Relaxed crystal structures

Ba3PbBr8 (I4/mmm), relaxed in r2SCAN:
{"group": "I4/mmm", "cell": {"a": 7.637, "c": 15.259}, "sites": [["Ba", "2a", 0, 0, 0], ["Ba", "4d", 0, 0.5, 0.25], ["Pb", "2b", 0, 0, 0.5], ["Br", "16m", 0.2442, 0.2442, 0.3777]]}

Ba2LuTaO6 (I4/mmm), relaxed in r2SCAN:
{"group": "I4/mmm", "cell": {"a": 5.931, "c": 16.79}, "sites": [["Ba", "4c", 0, 0.5, 0], ["Ba", "4d", 0, 0.5, 0.25], ["Lu", "4e", 0, 0, 0.1247], ["Ta", "4e", 0, 0, 0.3746], ["O", "2a", 0, 0, 0], ["O", "2b", 0, 0, 0.5], ["O", "4e", 0, 0, 0.2578], ["O", "16m", 0.2634, 0.2634, 0.1249]]}

BaYb3O4 (I4/mmm), relaxed in r2SCAN:
{"group": "I4/mmm", "cell": {"a": 5.022, "c": 9.925}, "sites": [["Ba", "2a", 0, 0, 0], ["Yb", "2b", 0, 0, 0.5], ["Yb", "4d", 0, 0.5, 0.25], ["O", "4c", 0, 0.5, 0], ["O", "4e", 0, 0, 0.2694]]}

BaBi2O2F4 (I4/mmm), relaxed in r2SCAN:
{"group": "I4/mmm", "cell": {"a": 4.058, "c": 17.999}, "sites": [["Ba", "2a", 0, 0, 0], ["Bi", "4e", 0, 0, 0.3175], ["O", "4d", 0, 0.5, 0.25], ["F", "8g", 0, 0.5, 0.0922]]}
